Relaxed structures from a DFT study of a Si dangling bond (backed by three Si, a model of the Pb1 centre) near the interface of SiO2 on Si(001)

They can include metastable forms and reference structures, such as a clean host or a free molecule. Learned potentials proposed many of the starting structures, and made any amorphous part.

A periodic cell (H11O172Si332, net moment 1 μB), relaxed in HSE06:
515
Lattice="12.1738 12.1738 0 -12.1738 12.1738 0 -0.3008 0.1299 29.8115" pbc="T T T"
O 0.971 8.331 0.033
O 0.972 20.5 0.034
O 5.982 6.074 0.129
Si -2.802 11.263 0.132
Si 9.408 11.281 0.143
O 5.983 18.257 0.133
O 3.82 13.557 0.248
O -8.351 13.55 0.255
Si 2.465 8.956 0.42
Si 2.465 21.128 0.421
O -1.739 10.116 0.514
O -1.709 22.296 0.505
Si 4.491 5.557 0.648
Si -9.904 13.098 0.571
Si 2.269 13.099 0.567
Si 4.493 17.735 0.649
Si -4.705 6.628 0.697
Si -0.445 7.687 0.656
Si -5.043 10.573 0.656
Si 7.192 10.587 0.717
Si -6.872 14.09 0.723
Si 5.298 14.096 0.716
Si -4.705 18.79 0.693
Si -0.443 19.855 0.656
Si -0.261 3.915 0.768
Si -0.262 16.086 0.768
Si -2.607 3.303 0.93
Si -2.608 15.47 0.928
O -2.303 12.504 1.021
O 9.93 12.527 1.013
Si -9.844 10.982 1.706
Si 2.329 10.983 1.703
Si 3.524 7.344 1.835
Si 3.525 19.519 1.838
Si 7.21 8.586 1.948
Si -1.258 9.441 1.948
Si 6.115 12.254 1.94
Si -1.251 21.613 1.944
Si 1.123 2.438 1.975
Si -0.067 5.879 2.008
Si -4.962 8.597 1.956
Si -6.051 12.252 1.952
Si 1.123 14.61 1.974
Si -0.066 18.049 2.009
Si -3.753 4.982 2.065
Si -7.346 15.914 2.081
Si 4.828 15.916 2.08
Si -3.753 17.149 2.066
Si -2.51 13.576 2.241
Si 9.677 13.583 2.24
Si 0.526 10.418 3.186
Si -7.993 11.56 3.166
Si 4.18 11.559 3.162
Si 0.528 22.59 3.189
Si 2.928 3.146 3.331
Si 1.774 6.646 3.275
Si -6.843 8.013 3.255
Si 5.329 8.014 3.252
Si 9.048 9.099 3.341
Si 2.928 15.319 3.329
Si 1.774 18.819 3.276
Si -1.918 5.564 3.41
Si -3.126 9.098 3.352
Si 7.816 12.862 3.443
Si -5.528 16.461 3.426
Si 6.647 16.463 3.425
Si -1.918 17.736 3.409
Si -0.581 1.789 3.474
Si -4.363 12.864 3.457
Si -0.585 13.956 3.466
Si 1.134 8.551 4.559
Si -7.416 9.806 4.645
Si 4.758 9.806 4.642
Si -8.622 13.398 4.574
Si 3.555 13.398 4.571
Si 1.136 20.724 4.561
Si -1.289 3.686 4.709
Si 2.372 4.922 4.735
Si -6.177 6.183 4.654
Si 5.999 6.184 4.651
Si -3.726 10.964 4.688
Si 8.444 10.962 4.678
Si -0.043 12.111 4.739
Si -1.291 15.854 4.705
Si 2.372 17.094 4.735
Si -0.044 24.284 4.74
Si -2.515 7.351 4.78
Si -4.965 14.66 4.803
Si 7.215 14.659 4.796
Si -2.512 19.525 4.776
Si 4.209 5.535 6.048
Si -0.643 7.977 6.033
Si 2.937 9.159 5.985
Si -5.575 10.371 6.024
Si 6.599 10.37 6.021
Si -10.388 12.786 6.028
Si 1.788 12.787 6.025
Si -6.839 14.011 6.031
Si 5.341 14.011 6.025
Si 4.208 17.706 6.05
Si -0.642 20.149 6.033
Si 2.938 21.332 5.988
Si -3.102 3.078 6.088
Si 0.529 4.312 6.058
Si -4.37 6.739 6.07
Si -1.907 11.559 6.06
Si 10.262 11.558 6.055
Si -3.104 15.251 6.088
Si 0.526 16.482 6.055
Si -4.367 18.915 6.066
Si 1.147 2.458 7.373
Si -3.741 4.907 7.419
Si -0.068 6.14 7.399
Si 3.572 7.356 7.386
Si -4.966 8.562 7.418
Si 7.208 8.562 7.415
Si -1.29 9.759 7.428
Si -9.812 10.969 7.388
Si 2.362 10.969 7.386
Si -6.186 12.199 7.385
Si 5.989 12.198 7.382
Si -2.502 13.407 7.404
Si 9.672 13.405 7.402
Si 1.148 14.631 7.372
Si -7.394 15.854 7.386
Si 4.782 15.851 7.384
Si -3.741 17.082 7.417
Si -0.068 18.311 7.398
Si 3.572 19.529 7.388
Si -1.292 21.933 7.426
Si -0.678 1.861 8.744
Si 4.176 11.577 8.75
Si -4.349 12.815 8.736
Si 7.825 12.815 8.735
Si -0.676 14.035 8.745
Si -9.214 15.255 8.742
Si 2.961 15.254 8.74
Si -1.9 5.525 8.752
Si 1.757 6.729 8.752
Si -6.782 7.94 8.774
Si 5.392 7.941 8.772
Si -3.128 9.146 8.777
Si 0.534 10.399 8.762
Si -7.999 11.577 8.752
Si -5.57 16.449 8.759
Si 6.603 16.448 8.759
Si -1.9 17.698 8.751
Si 1.756 18.901 8.752
Si -3.129 21.32 8.775
Si 0.532 22.572 8.761
Si -1.275 3.695 10.105
Si 2.373 4.901 10.111
Si -2.536 7.306 10.136
Si 1.124 8.552 10.092
Si -7.388 9.768 10.117
Si 4.786 9.769 10.115
Si -3.737 11 10.1
Si 8.436 11 10.098
Si -12.248 12.232 10.116
Si -0.074 12.232 10.116
Si -8.611 13.423 10.092
Si 3.563 13.422 10.091
Si -4.94 14.636 10.112
Si 7.234 14.634 10.112
Si -1.275 15.869 10.105
Si 2.374 17.073 10.11
Si -6.186 18.268 10.131
Si 5.989 18.267 10.132
Si -2.536 19.48 10.134
Si 1.123 20.725 10.091
Si 2.949 9.14 11.438
Si -6.781 14.023 11.443
Si 5.392 14.022 11.443
Si 2.947 21.314 11.438
Si -3.111 3.105 11.462
Si 0.568 4.277 11.468
Si 4.17 5.496 11.515
Si -4.358 6.677 11.505
Si -0.695 7.929 11.453
Si -5.563 10.399 11.458
Si 6.611 10.4 11.457
Si -1.915 11.63 11.452
Si 10.259 11.63 11.451
Si -10.428 12.839 11.479
Si 1.746 12.839 11.479
Si -3.111 15.279 11.462
Si 0.569 16.45 11.468
Si 4.17 17.669 11.516
Si -4.358 18.851 11.505
Si -0.695 20.102 11.453
Si -0.035 6.103 12.801
Si 3.53 7.348 12.845
Si -4.987 8.55 12.777
Si 7.187 8.55 12.776
Si -1.342 9.77 12.759
Si -9.843 10.963 12.759
Si 2.331 10.963 12.759
Si -6.177 12.227 12.822
Si 5.997 12.227 12.821
Si -2.495 13.474 12.816
Si 9.679 13.474 12.816
Si -7.369 15.813 12.844
Si 4.805 15.813 12.845
Si -0.035 18.277 12.8
Si 3.53 19.522 12.845
Si -1.342 21.944 12.758
Si 1.185 2.485 12.887
Si -3.729 4.862 12.914
Si 1.185 14.659 12.888
Si -3.729 17.037 12.913
Si -3.186 9.202 14.105
Si 8.988 9.202 14.104
Si 0.5 10.324 14.079
Si -8.035 11.556 14.117
Si 4.14 11.556 14.117
Si 0.5 22.498 14.079
Si -0.679 1.903 14.204
Si -1.819 5.51 14.176
Si 1.736 6.696 14.238
Si -6.801 7.98 14.151
Si 5.373 7.98 14.151
Si -4.346 12.926 14.154
Si 7.827 12.926 14.154
Si -0.679 14.077 14.204
Si -1.818 17.684 14.175
Si 1.735 18.87 14.238
Si -9.125 15.188 14.281
Si 3.049 15.188 14.282
Si -5.598 16.397 14.274
Si 6.576 16.397 14.274
Si -2.456 7.404 15.415
Si -3.804 11.068 15.424
Si 8.37 11.068 15.423
Si -0.101 12.151 15.407
Si -2.457 19.579 15.414
Si -0.101 24.325 15.407
Si -6.199 6.166 15.477
Si 1.053 8.543 15.545
Si -7.401 9.786 15.528
Si 4.773 9.786 15.528
Si -6.199 18.34 15.476
Si 1.053 20.718 15.545
Si -1.252 3.713 15.628
Si 2.501 4.895 15.594
Si -8.585 13.272 15.616
Si 3.59 13.272 15.616
Si -1.252 15.887 15.628
Si 2.5 17.069 15.593
Si -5.03 14.566 15.743
Si 7.144 14.565 15.743
Si -4.232 6.597 16.634
Si -4.232 18.771 16.633
Si -1.891 11.431 16.709
Si 10.282 11.431 16.708
Si -9.339 9.352 16.802
Si 2.836 9.352 16.802
Si -5.736 10.928 16.755
Si 6.438 10.928 16.755
Si -10.399 12.272 16.794
Si 1.776 12.271 16.793
Si -3.289 3.56 16.876
Si 0.683 4.317 16.921
Si -0.923 8.455 16.867
Si -3.29 15.734 16.875
Si 0.682 16.492 16.921
Si -0.924 20.63 16.866
Si 4.306 5.573 17.001
Si -6.643 13.214 16.99
Si 5.531 13.213 16.99
Si 4.306 17.748 17.001
O -3.882 5.071 17.107
O -3.882 17.245 17.105
O -1.435 9.95 17.233
O -1.435 22.125 17.232
O -9.849 10.818 17.302
O 2.326 10.817 17.302
O 0.401 5.765 17.607
O 0.4 17.939 17.609
H -7.379 16.52 17.697
H 4.793 16.52 17.698
O -4.326 7.633 17.889
H -2.134 12.31 17.882
H 10.039 12.311 17.882
O -4.326 19.807 17.889
O 3.084 8.419 18.139
O -5.297 10.158 18.149
O 6.877 10.158 18.15
O 3.083 20.594 18.14
O 1.052 3.333 18.169
O -10.908 12.929 18.192
O 1.267 12.929 18.191
O 1.053 15.507 18.167
O -2.957 3.113 18.417
O -0.833 7.833 18.373
O -2.959 15.287 18.416
O -0.835 20.008 18.371
Si 4.153 7.298 18.641
Si 4.152 19.473 18.641
Si -0.471 6.34 18.834
Si -5.143 8.681 18.796
Si 7.031 8.681 18.796
Si -0.474 18.515 18.835
O -6.628 8.069 18.949
O 5.546 8.069 18.949
Si 1.584 2.083 19.036
O -1.808 5.464 18.983
Si 1.585 14.257 19.034
O -1.811 17.639 18.981
Si -7.574 13.5 19.203
Si 4.601 13.499 19.203
O 3.195 14.35 19.232
O -8.98 14.35 19.233
Si -2.511 4.148 19.589
Si -2.513 16.322 19.588
O -7.864 12.011 19.815
O 4.309 12.011 19.815
O 3.726 6.719 20.121
O 3.726 18.892 20.12
O 0.398 6.334 20.174
O -4.338 8.832 20.184
O 7.836 8.831 20.184
O -6.549 14.279 20.186
O 5.626 14.279 20.186
O 0.392 18.511 20.175
O 0.777 1.974 20.436
O -3.771 4.64 20.442
O 0.778 14.149 20.433
O -3.772 16.813 20.443
O -1.421 3.402 20.479
O -1.42 15.577 20.476
H -10.051 11 20.617
H 2.121 11.003 20.618
O -6.096 17.908 20.802
O 6.08 17.909 20.801
H 2.406 7.948 21.07
O -3.455 11.144 21.137
O 8.717 11.144 21.138
Si -8.719 11.39 21.072
Si 3.454 11.39 21.073
O -1.589 13.044 21.139
O 10.585 13.042 21.14
O -4.179 13.633 21.095
O 7.996 13.633 21.097
H 2.402 20.128 21.066
Si -0.643 2.192 21.175
Si -0.643 14.368 21.172
Si 4.705 6.358 21.383
Si 4.706 18.532 21.382
Si -4.906 4.921 21.528
Si -4.055 9.695 21.521
Si 8.117 9.695 21.522
Si -5.63 14.192 21.512
Si 6.544 14.193 21.512
Si -4.907 17.094 21.529
Si 0.533 6.956 21.652
O 1.71 8.054 21.723
O -7.966 10.108 21.706
O 4.204 10.107 21.706
Si -3.063 12.61 21.661
Si 9.111 12.609 21.663
Si 0.531 19.134 21.653
O 1.706 20.234 21.719
O -0.851 7.665 22.057
O -5.46 15.686 22.102
O 6.713 15.687 22.101
O -0.852 19.841 22.064
O -7.131 7.7 22.202
O 5.042 7.699 22.204
O -8.83 12.532 22.216
O 3.344 12.531 22.218
O 4.004 5.235 22.302
O -5.454 9.805 22.306
O 6.717 9.805 22.304
O 4.007 17.409 22.302
O -2.986 9.019 22.502
O -2.989 21.193 22.504
O 0.787 5.697 22.633
Si -6.939 9.254 22.597
Si 5.232 9.254 22.597
O -6.321 13.254 22.645
O 5.853 13.255 22.646
O 0.791 17.876 22.633
O -0.405 2.65 22.706
O -0.402 14.829 22.702
O -4.404 5.814 22.78
O -4.405 17.987 22.781
O -2.209 4.564 23.209
Si -1.792 8.235 23.22
Si -7.844 13.316 23.219
Si 4.33 13.316 23.22
O -8.279 14.863 23.179
O 3.894 14.864 23.178
O -2.205 16.745 23.205
Si -1.796 20.411 23.225
O -3.134 12.703 23.276
O 9.039 12.701 23.278
Si 3.877 4.24 23.571
Si 3.878 16.414 23.57
Si -1.171 3.505 23.846
Si -1.168 15.685 23.841
Si -3.221 5.64 23.868
Si -3.221 17.814 23.868
O -2.442 7.031 24.091
O -2.448 19.207 24.096
Si 1.079 5.315 24.164
O -0.911 9.149 24.23
O -7.174 9.419 24.197
O 4.998 9.42 24.198
Si 1.081 17.492 24.163
O -0.918 21.326 24.236
O 2.459 4.516 24.275
O 2.461 16.693 24.274
O -0.871 12.417 24.482
O 11.298 12.412 24.49
Si -2.32 13.111 24.601
Si 9.848 13.106 24.606
O -0.083 4.323 24.715
O -7.938 12.636 24.693
O 4.238 12.637 24.694
O -2.065 14.697 24.745
O -0.08 16.499 24.712
O -7.131 16.703 24.661
O 5.044 16.702 24.661
O -2.067 2.518 24.752
O 1.144 6.667 25.028
O -10.48 11.999 24.981
O 1.696 11.999 24.979
O 1.143 18.843 25.028
O 4.808 7.059 25.162
O 4.803 19.23 25.161
O -3.771 5.112 25.282
O -3.769 17.279 25.281
Si -6.74 8.509 25.469
Si 5.436 8.513 25.47
O -5.117 8.502 25.636
O 7.059 8.513 25.636
Si -11.953 12.153 25.631
Si 0.223 12.154 25.626
Si -0.998 9.37 25.84
Si -9.091 12.281 25.773
Si 3.085 12.282 25.773
Si -1.001 21.546 25.847
Si 4.949 5.614 25.859
O -3.105 12.631 25.906
O 9.057 12.619 25.905
Si 4.946 17.786 25.859
O -2.585 9.413 26.12
O -2.587 21.597 26.132
O -0.246 10.742 26.301
O -0.243 22.914 26.308
Si 1.126 7.372 26.476
O 2.262 8.521 26.514
Si 1.123 19.545 26.478
O 2.259 20.695 26.516
O 0.32 1.303 26.6
O -0.302 8.129 26.63
Si -4.1 9.27 26.643
O 0.319 13.477 26.596
O -0.306 20.302 26.634
Si 8.072 9.27 26.655
O -8.872 11.007 26.737
O 3.303 11.008 26.737
O 2.91 13.567 26.75
O -5.887 17.901 26.742
O 6.282 17.902 26.744
Si -4.418 5.077 26.754
O 3.688 5.222 26.768
O -4.703 10.761 26.831
O -9.263 13.566 26.75
Si -4.417 17.242 26.753
O 3.684 17.393 26.766
O -7.365 8.988 26.887
O 4.811 8.989 26.889
O 7.466 10.757 26.868
Si -3.88 12.103 27.198
Si 8.292 12.104 27.211
O -4.708 15.726 27.208
O 7.473 15.734 27.211
Si -8.859 9.484 27.266
Si 3.317 9.486 27.266
Si -10.611 14.098 27.481
Si 1.561 14.097 27.48
O 1.755 3.545 27.635
O 1.399 6.2 27.58
O 1.753 15.718 27.638
O 1.397 18.373 27.581
Si 2.488 5 27.815
O -3.45 5.891 27.77
O -4.882 13.216 27.779
O 7.292 13.223 27.781
Si 2.487 17.174 27.816
O -3.446 18.05 27.772
O -4.006 8.481 28.047
O -4.006 20.638 28.047
O -2.841 11.731 28.378
O 9.341 11.748 28.386
Si -4.88 14.693 28.428
Si 7.295 14.7 28.429
Si -3.436 7.16 28.809
Si -3.433 19.32 28.809
O -9.165 9.391 28.855
O 3.009 9.393 28.855
O -10.889 13.391 28.912
O 1.281 13.388 28.91
H -0.164 4.279 29.17
H -6.133 10.488 29.227
H -0.167 16.45 29.169
O 3.171 5.169 29.276
O -1.911 7.429 29.349
O -6.273 14.768 29.265
O 5.898 14.778 29.261
O 3.173 17.346 29.275
O -3.616 14.996 29.379
O 8.556 14.997 29.384
O -1.91 19.595 29.35
